Relaxed surfaces of Sc5SeS4 (R-3m)

Miller indices refer to the conventional cell with roughly a = 3.7 Å, c = 45.6 Å. A slab's termination, or an adsorbate's site, needn't be the most stable one. Unless it was free, the lattice is the bulk crystal's, which may come from another functional.

A (1 0 -1 10) slab with S4Sc3Se beyond the crystal's formula (S32Sc38Se8), relaxed in r2SCAN:
78
Lattice="7.4343 0 0 0 18.6077 0 0 0 23.0257" pbc="T T F"
S 1.872 1.762 7.421
S 5.571 1.761 7.412
Se 1.823 5.5 7.392
Se 5.628 5.506 7.359
S 1.857 16.732 7.442
S 5.58 16.735 7.435
S 1.784 9.482 7.494
S 5.653 9.472 7.483
S 1.871 13.107 7.516
S 5.561 13.107 7.473
Sc 0.002 3.551 7.739
Sc 3.732 3.604 7.732
Sc 0.016 7.592 7.653
Sc 3.722 11.207 7.806
Sc 7.426 11.304 7.828
Sc 7.426 14.942 7.81
Sc 3.728 14.952 7.808
Sc 3.724 18.538 7.781
Sc 7.431 18.545 7.783
Sc 1.871 1.802 10.084
Sc 5.568 1.793 10.074
Sc 5.546 5.434 10.109
Se 3.725 7.45 10.135
Sc 1.892 9.461 10.111
Sc 5.542 9.47 10.076
Sc 5.559 13.054 10.148
Sc 1.86 16.776 10.106
Sc 5.576 16.791 10.098
S 0.005 3.649 10.228
S 3.716 3.637 10.211
Sc 1.898 5.469 10.17
Se 7.431 7.455 10.22
Sc 1.866 13.037 10.216
S -0.001 11.238 10.312
S 3.714 11.246 10.284
S 3.715 14.923 10.292
S 7.432 14.916 10.295
S 0.003 18.592 10.281
S 3.716 18.586 10.278
S 1.86 1.828 12.734
S 5.578 1.835 12.73
S 1.862 5.505 12.742
S 5.576 5.513 12.714
S 1.859 16.773 12.747
S 5.572 16.767 12.745
Sc 3.71 3.714 12.81
Se 5.579 9.296 12.806
S 1.86 13.115 12.815
S 5.571 13.102 12.798
Sc 0.017 3.698 12.878
Sc 0.034 7.281 12.95
Sc 3.683 7.291 12.915
Se 1.851 9.301 12.891
Sc 0.029 11.317 12.916
Sc 3.678 11.282 12.855
Sc 3.704 14.949 12.941
Sc 0 18.568 12.928
Sc 3.716 18.583 12.92
Sc 0.008 14.958 12.952
Sc 1.848 1.8 15.218
Sc 5.584 1.81 15.216
Sc 5.584 5.447 15.198
Sc 1.854 5.544 15.219
Sc 1.852 16.821 15.245
Sc 5.579 16.815 15.243
Sc 1.844 13.147 15.294
Sc 5.574 13.2 15.287
Sc 5.56 9.159 15.372
S 3.705 3.644 15.51
S 3.792 7.27 15.532
S 7.358 7.279 15.543
S 3.719 0.019 15.584
S 7.43 0.016 15.591
S 0.015 3.644 15.552
Se 3.753 11.251 15.634
S 0.004 14.991 15.614
S 3.704 14.989 15.605
Se 7.382 11.245 15.667

A (1 0 -1 10) slab with S6Sc4 beyond the crystal's formula (S38Sc44Se8), relaxed in r2SCAN:
90
Lattice="3.7172 0 0 0 37.2154 0 0 0 28.1558" pbc="T T F"
S 0 0.179 7.342
S 0 33.854 7.272
S 0 3.688 7.509
Sc 1.859 35.507 7.554
Sc 1.859 2.025 7.683
Se 1.859 31.51 9.819
Sc 0 33.596 9.759
Se 1.859 13.114 9.918
S 1.859 27.761 9.932
Sc 0 0.058 10.04
Sc 0 3.924 10.02
S 1.859 16.878 10.04
S 1.859 24.141 10.009
S 1.859 35.429 10.02
S 1.859 5.748 10.1
S 1.859 9.362 10.053
S 1.859 20.519 10.119
S 1.859 1.982 10.163
Sc 0 29.544 10.239
Sc 0 15.109 10.343
Sc 0 25.952 10.332
Sc 0 7.539 10.377
Sc 0 11.153 10.409
Sc 0 22.369 10.413
Sc 0 18.651 10.461
Sc 1.859 35.538 12.524
Sc 1.859 27.881 12.596
Sc 1.859 31.46 12.615
Se 0 33.487 12.596
S 0 0.093 12.701
Sc 1.859 1.898 12.749
S 0 3.8 12.699
Sc 1.859 16.96 12.698
Sc 1.859 24.199 12.662
S 0 29.689 12.724
Sc 1.859 5.669 12.757
S 0 7.504 12.841
Sc 1.859 9.37 12.757
Sc 1.859 12.913 12.755
Sc 1.859 20.534 12.814
S 0 26.035 12.831
S 0 11.156 12.874
Se 0 14.944 12.927
S 0 22.376 12.902
S 0 18.722 12.952
S 1.859 31.575 15.203
Se 1.859 35.354 15.229
S 1.859 1.927 15.281
S 1.859 5.578 15.315
S 1.859 24.263 15.325
S 1.859 27.922 15.254
Sc 0 29.764 15.341
Sc 0 0.169 15.4
Sc 0 3.713 15.398
Sc 0 7.414 15.399
Sc 0 11.184 15.407
S 1.859 20.609 15.431
S 1.859 9.282 15.457
S 1.859 12.989 15.455
Sc 0 18.838 15.541
Sc 0 26.099 15.494
Sc 0 33.338 15.458
Sc 0 14.76 15.631
Se 1.859 16.811 15.56
Sc 0 22.417 15.56
Sc 1.859 1.929 17.747
Sc 1.859 27.929 17.743
Sc 1.859 31.647 17.694
Sc 1.859 5.544 17.778
Sc 1.859 24.346 17.824
Sc 1.859 35.189 17.813
Sc 1.859 20.754 17.916
S 0 11.1 17.992
S 0 29.779 18.036
S 0 3.721 18.103
S 0 7.335 18.056
Sc 1.859 9.159 18.136
Sc 1.859 13.024 18.116
S 0 14.869 18.135
S 0 26.157 18.147
S 0 33.42 18.116
S 0 22.537 18.224
Se 0 37.184 18.238
Se 0 18.788 18.337
Sc 1.859 16.701 18.397
Sc 0 11.057 20.472
S 1.859 9.394 20.647
Sc 0 14.791 20.602
S 1.859 12.904 20.814
S 1.859 16.444 20.883

A (1 0 -1 10) slab with S2ScSe beyond the crystal's formula (S38Sc46Se10), relaxed in r2SCAN:
94
Lattice="3.7172 0 0 0 37.2154 0 0 0 25.6557" pbc="T T F"
Se 1.859 24.149 7.249
Se 1.859 5.833 7.341
S 1.859 9.532 7.327
S 1.859 13.181 7.418
S 1.859 16.786 7.424
S 1.859 20.397 7.427
S 1.859 27.904 7.391
Sc 0 7.666 7.595
S 1.859 31.539 7.551
S 1.859 35.061 7.632
Sc 0 11.342 7.733
Sc 0 26.131 7.686
Sc 0 15.014 7.799
Sc 0 18.561 7.798
Sc 0 22.195 7.782
Sc 0 29.683 7.816
Sc 0 33.417 7.847
Sc 1.859 5.399 9.996
Sc 1.859 9.575 9.992
S 0 0.02 10.149
S 0 3.609 10.071
Sc 1.859 13.092 10.122
Sc 1.859 16.789 10.102
Sc 1.859 20.471 10.119
Sc 1.859 23.986 10.085
Sc 1.859 28.028 10.059
Se 0 7.495 10.18
S 0 11.317 10.18
Sc 1.859 35.409 10.16
S 0 14.952 10.277
S 0 18.614 10.273
S 0 22.245 10.253
Se 0 26.007 10.271
S 0 29.791 10.269
Sc 1.859 31.571 10.279
S 0 33.473 10.316
Sc 1.859 1.813 10.408
Sc 0 3.687 12.742
S 1.859 5.52 12.699
Sc 0 11.341 12.665
Sc 0 0 12.828
Se 1.859 9.33 12.782
S 1.859 13.122 12.836
S 1.859 16.782 12.826
Sc 0 18.608 12.828
S 1.859 20.433 12.83
Sc 0 22.266 12.795
S 1.859 24.094 12.82
Sc 0 29.901 12.754
S 1.859 35.381 12.762
S 1.859 1.835 12.894
Sc 0 7.315 12.901
Sc 0 14.949 12.86
Se 1.859 27.885 12.873
Sc 0 33.528 12.914
Sc 0 25.874 12.99
S 1.859 31.695 12.957
Sc 1.859 35.403 15.248
S 0 3.742 15.34
Sc 1.859 5.645 15.376
S 0 7.425 15.387
Se 0 11.209 15.384
S 0 14.97 15.403
S 0 18.601 15.383
S 0 22.264 15.379
Sc 1.859 1.807 15.495
Sc 1.859 16.744 15.536
Sc 1.859 24.124 15.534
S 0 25.899 15.476
Se 0 29.721 15.476
S 0 37.196 15.507
Sc 1.859 9.188 15.597
Sc 1.859 13.229 15.571
Sc 1.859 20.427 15.554
S 0 33.607 15.584
Sc 1.859 27.641 15.664
Sc 1.859 31.817 15.66
Sc 0 3.798 17.809
Sc 0 7.533 17.839
Sc 0 15.021 17.874
Sc 0 18.654 17.857
Sc 0 22.201 17.857
Sc 0 25.873 17.922
S 1.859 2.155 18.024
Sc 0 11.085 17.969
S 1.859 5.676 18.104
Sc 0 29.549 18.061
S 1.859 16.819 18.229
S 1.859 20.43 18.232
S 1.859 24.034 18.238
S 1.859 9.312 18.264
S 1.859 27.683 18.328
Se 1.859 31.383 18.315
Se 1.859 13.066 18.407

A (1 0 -1 10) slab with S4Sc4Se2 beyond the crystal's formula (S36Sc44Se10), relaxed in r2SCAN:
90
Lattice="3.7172 0 0 0 37.2154 0 0 0 28.0499" pbc="T T F"
Se 0 18.411 7.281
S 0 14.761 7.403
S 0 11.244 7.538
Sc 1.859 16.615 7.637
Sc 1.859 12.896 7.724
Se 1.859 1.831 9.77
S 1.859 24.388 9.791
S 1.859 5.602 9.89
Sc 0 18.576 9.943
Se 1.859 20.618 9.868
S 1.859 31.658 9.916
S 1.859 35.278 9.93
S 1.859 28.031 9.965
S 1.859 9.23 10.124
Sc 0 11.075 10.066
Sc 0 14.837 10.1
S 1.859 16.709 10.113
Sc 0 22.628 10.139
Sc 0 3.834 10.197
S 1.859 12.965 10.192
Sc 0 7.395 10.339
Sc 0 26.15 10.267
Sc 0 29.883 10.295
Sc 0 33.446 10.293
Sc 0 37.074 10.277
Sc 1.859 24.436 12.42
Sc 1.859 5.682 12.531
Sc 1.859 1.664 12.582
S 0 18.601 12.614
Sc 1.859 20.397 12.645
Sc 1.859 27.999 12.641
Sc 1.859 31.652 12.568
Sc 1.859 35.349 12.593
S 0 11.147 12.743
Sc 1.859 13.034 12.736
S 0 14.89 12.718
Sc 1.859 16.761 12.676
Se 0 22.421 12.737
Se 0 3.679 12.8
S 0 7.463 12.83
Sc 1.859 9.264 12.779
S 0 26.186 12.79
S 0 29.834 12.793
S 0 33.489 12.796
S 0 37.131 12.774
S 1.859 20.471 15.219
Se 1.859 24.255 15.25
S 1.859 1.747 15.26
Se 1.859 5.512 15.313
S 1.859 13.044 15.332
Sc 0 14.9 15.314
S 1.859 16.787 15.307
Sc 0 18.67 15.271
S 1.859 28.018 15.276
S 1.859 31.66 15.254
S 1.859 35.315 15.257
Sc 0 7.536 15.405
S 1.859 9.333 15.435
Sc 0 11.173 15.374
Sc 0 37.15 15.409
Sc 0 22.251 15.519
Sc 0 26.269 15.468
Sc 0 29.8 15.457
Sc 0 33.497 15.482
Sc 0 3.497 15.63
Sc 1.859 20.539 17.711
Sc 1.859 1.783 17.782
Sc 1.859 28.075 17.773
Sc 1.859 31.703 17.757
Sc 1.859 35.266 17.755
Sc 1.859 5.305 17.911
S 0 11.224 17.937
Sc 1.859 13.097 17.95
S 0 14.968 17.858
S 0 18.704 17.926
Sc 1.859 24.1 17.853
Sc 1.859 16.858 17.984
Sc 1.859 9.358 18.107
S 0 29.871 18.12
S 0 33.491 18.134
S 0 37.118 18.085
Se 0 7.316 18.181
S 0 22.332 18.16
S 0 3.545 18.259
Se 0 26.103 18.28
Sc 0 15.037 20.326
Sc 0 11.319 20.413
S 1.859 16.69 20.512
S 1.859 13.172 20.647
Se 1.859 9.523 20.769

A (1 0 -1 10) slab with S4ScSe beyond the crystal's formula (S40Sc46Se10), relaxed in r2SCAN:
96
Lattice="7.4343 0 0 0 18.6077 0 0 0 25.6557" pbc="T T F"
Se 1.842 5.537 7.35
Se 5.592 5.537 7.35
S 1.784 9.462 7.441
S 5.65 9.462 7.441
S 1.803 1.826 7.502
S 5.631 1.826 7.502
S 1.891 13.092 7.469
S 5.543 13.092 7.469
S 1.795 16.682 7.545
S 5.64 16.682 7.545
Sc 0 7.565 7.628
Sc 0 3.62 7.729
Sc 3.717 3.578 7.72
Sc 3.717 11.184 7.758
Sc 0 11.289 7.774
Sc 0 14.874 7.829
Sc 3.717 14.978 7.816
Sc 0 18.566 7.781
Sc 1.875 9.463 10.031
Sc 5.559 9.463 10.031
Sc 1.875 1.827 10.116
Sc 5.559 1.827 10.116
Sc 1.897 5.451 10.096
Sc 5.537 5.451 10.096
Se 3.717 7.453 10.14
S 3.717 3.644 10.197
S 0 3.666 10.223
Se 0 7.45 10.206
S 0 11.238 10.243
S 3.717 11.246 10.223
Sc 1.857 13.045 10.159
Sc 5.577 13.045 10.159
Sc 1.86 16.783 10.152
Sc 5.574 16.783 10.152
S 3.717 18.589 10.211
S 0 14.916 10.296
S 3.717 14.924 10.302
S 0 18.605 10.26
Sc 3.717 3.681 12.747
Sc 0 0 12.828
Sc 3.717 0 12.828
S 1.862 1.833 12.812
S 5.572 1.833 12.812
Sc 0 3.694 12.799
S 1.867 5.508 12.796
S 5.567 5.508 12.796
Se 1.849 9.304 12.828
Se 5.586 9.304 12.828
Sc 0 11.34 12.759
Sc 3.717 11.298 12.761
S 1.862 16.774 12.843
S 5.572 16.774 12.843
Sc 0 7.268 12.897
Sc 3.717 7.31 12.895
S 1.867 13.099 12.86
S 5.567 13.099 12.86
Sc 0 14.914 12.856
Sc 3.717 14.926 12.909
S 0 0.003 15.396
S 3.717 0.018 15.444
S 0 3.692 15.36
S 3.717 3.683 15.354
S 0 7.37 15.413
S 3.717 7.362 15.432
Se 0 11.158 15.45
S 0 14.941 15.433
Sc 1.86 1.825 15.503
Sc 5.574 1.825 15.503
Sc 1.857 5.562 15.497
Sc 5.577 5.562 15.497
Se 3.717 11.155 15.516
S 3.717 14.964 15.458
Sc 1.875 16.78 15.54
Sc 5.559 16.78 15.54
Sc 1.875 9.144 15.625
Sc 5.559 9.144 15.625
Sc 1.897 13.156 15.559
Sc 5.537 13.156 15.559
Sc 3.717 3.63 17.839
Sc 0 3.733 17.827
Sc 0 0.042 17.875
Sc 0 7.319 17.882
Sc 3.717 7.424 17.897
Sc 0 14.988 17.927
Sc 3.717 15.029 17.936
Sc 0 11.042 18.028
S 1.795 1.926 18.11
S 5.64 1.926 18.11
S 1.891 5.515 18.186
S 5.543 5.515 18.186
S 1.784 9.145 18.215
S 5.65 9.145 18.215
S 1.803 16.782 18.154
S 5.631 16.782 18.154
Se 1.842 13.071 18.305
Se 5.592 13.071 18.305

A (1 0 -1 10) slab with S6Sc4 beyond the crystal's formula (S18Sc19Se3), relaxed in r2SCAN:
40
Lattice="3.7172 0 0 0 18.6077 0 0 0 25.5258" pbc="T T F"
S 0 0.104 7.439
S 0 15.186 7.45
S 0 3.617 7.521
Sc 1.859 1.982 7.716
Sc 1.859 16.822 7.694
Se 1.859 12.947 9.973
Sc 0 14.986 9.958
Sc 0 3.907 10.068
S 1.859 5.691 10.082
S 1.859 9.252 10.054
Sc 0 0.032 10.152
S 1.859 1.949 10.174
S 1.859 16.81 10.173
Sc 0 7.429 10.403
Sc 0 11.022 10.386
S 0 3.787 12.648
S 0 0.115 12.693
Sc 1.859 16.961 12.742
Sc 1.859 1.908 12.773
Sc 1.859 5.613 12.763
Sc 1.859 9.318 12.753
S 0 11.111 12.833
Sc 1.859 12.872 12.784
Se 0 14.917 12.763
S 0 7.439 12.878
Sc 0 0.204 15.14
Sc 0 3.797 15.123
S 1.859 5.535 15.444
S 1.859 9.277 15.352
Sc 0 11.194 15.374
S 1.859 13.024 15.352
S 1.859 1.974 15.472
Sc 0 7.319 15.458
Sc 0 14.847 15.568
Se 1.859 16.887 15.553
Sc 1.859 9.244 17.81
Sc 1.859 13.012 17.832
S 0 7.609 18.005
S 0 11.122 18.086
S 0 14.648 18.076

A (1 0 -1 10) slab with S8Sc6 beyond the crystal's formula (S20Sc21Se3), relaxed in r2SCAN:
44
Lattice="3.7172 0 0 0 18.6077 0 0 0 25.5258" pbc="T T F"
S 0 3.731 7.432
S 0 0.176 7.475
S 0 7.254 7.5
S 0 15.275 7.462
Sc 1.859 5.595 7.721
Sc 1.859 16.914 7.727
Sc 1.859 1.974 7.805
Se 1.859 12.994 9.924
Sc 0 7.457 10.01
Sc 0 15.001 9.96
Sc 0 3.786 10.134
S 1.859 9.304 10.068
Sc 0 0.081 10.194
S 1.859 5.615 10.205
S 1.859 16.838 10.208
S 1.859 1.942 10.25
Sc 0 11.074 10.31
S 0 7.459 12.715
Sc 1.859 9.327 12.721
Sc 1.859 12.879 12.735
S 0 0.104 12.751
Sc 1.859 1.899 12.805
S 0 3.767 12.81
Sc 1.859 5.613 12.763
S 0 11.122 12.774
Se 0 14.917 12.763
Sc 1.859 16.955 12.791
Sc 0 0.152 15.215
S 1.859 5.611 15.32
S 1.859 9.284 15.276
Sc 0 11.145 15.332
S 1.859 12.996 15.318
Sc 0 7.44 15.392
S 1.859 1.922 15.458
Sc 0 3.769 15.516
Sc 0 14.833 15.566
Se 1.859 16.84 15.602
Sc 1.859 9.252 17.721
Sc 1.859 5.631 17.804
Sc 1.859 12.92 17.798
S 0 3.972 18.026
S 0 7.495 18.094
S 0 11.05 18.051
S 0 14.559 18.064

A (1 0 -1 10) slab with S2Sc2Se2 beyond the crystal's formula (S34Sc42Se10), relaxed in r2SCAN:
86
Lattice="3.7172 0 0 0 37.2154 0 0 0 28.2856" pbc="T T F"
Se 1.859 5.531 7.355
S 1.859 9.148 7.399
Sc 0 7.422 7.517
Sc 1.859 9.592 9.841
S 0 11.39 9.946
Sc 1.859 5.3 9.975
S 0 15.035 10.037
S 0 18.658 10.048
Se 0 26.055 9.983
S 0 3.506 10.094
Se 0 7.435 10.13
S 0 22.285 10.058
S 0 29.828 10.1
S 0 37.1 10.103
S 0 33.481 10.182
Sc 1.859 13.17 10.331
Sc 1.859 1.706 10.393
Sc 1.859 16.869 10.388
Sc 1.859 20.46 10.423
Sc 1.859 24.063 10.442
Sc 1.859 28.06 10.4
Sc 1.859 31.616 10.501
Sc 1.859 35.313 10.497
Sc 0 11.396 12.565
Sc 0 3.657 12.742
S 1.859 5.498 12.679
Se 1.859 9.338 12.656
Sc 0 14.94 12.711
Sc 0 18.641 12.702
Sc 0 22.325 12.718
Sc 0 7.296 12.847
S 1.859 13.141 12.839
Sc 0 25.868 12.811
Sc 0 29.916 12.773
Sc 0 37.179 12.779
S 1.859 1.81 12.879
S 1.859 16.801 12.884
S 1.859 20.467 12.922
S 1.859 24.111 12.937
Sc 0 33.499 12.908
Se 1.859 27.904 12.984
S 1.859 31.689 12.954
S 1.859 35.341 12.963
S 0 3.731 15.323
S 0 7.382 15.332
Se 0 11.168 15.302
S 0 14.96 15.348
S 0 0.046 15.406
Sc 1.859 5.573 15.377
S 0 18.605 15.363
S 0 22.271 15.402
S 0 25.931 15.447
Sc 1.859 31.776 15.439
Sc 1.859 1.892 15.507
Sc 1.859 9.156 15.513
Sc 1.859 13.204 15.474
Sc 1.859 35.415 15.544
Sc 1.859 16.747 15.568
Sc 1.859 20.431 15.584
Sc 1.859 24.132 15.574
Se 0 29.734 15.629
S 0 33.574 15.607
Sc 1.859 27.676 15.72
Sc 0 3.759 17.789
Sc 0 7.456 17.785
Sc 0 15.009 17.844
Sc 0 0.15 17.893
Sc 0 11.012 17.885
Sc 0 18.612 17.863
Sc 0 22.203 17.897
Sc 0 25.902 17.955
S 1.859 5.591 18.103
S 1.859 1.972 18.183
S 1.859 9.244 18.186
S 1.859 16.787 18.228
S 1.859 20.413 18.238
S 1.859 24.037 18.249
Se 1.859 31.637 18.156
S 1.859 35.566 18.191
Se 1.859 13.017 18.303
S 1.859 27.682 18.34
Sc 0 33.772 18.311
Sc 0 29.48 18.445
Sc 1.859 31.65 20.768
S 0 29.924 20.886
Se 0 33.541 20.931
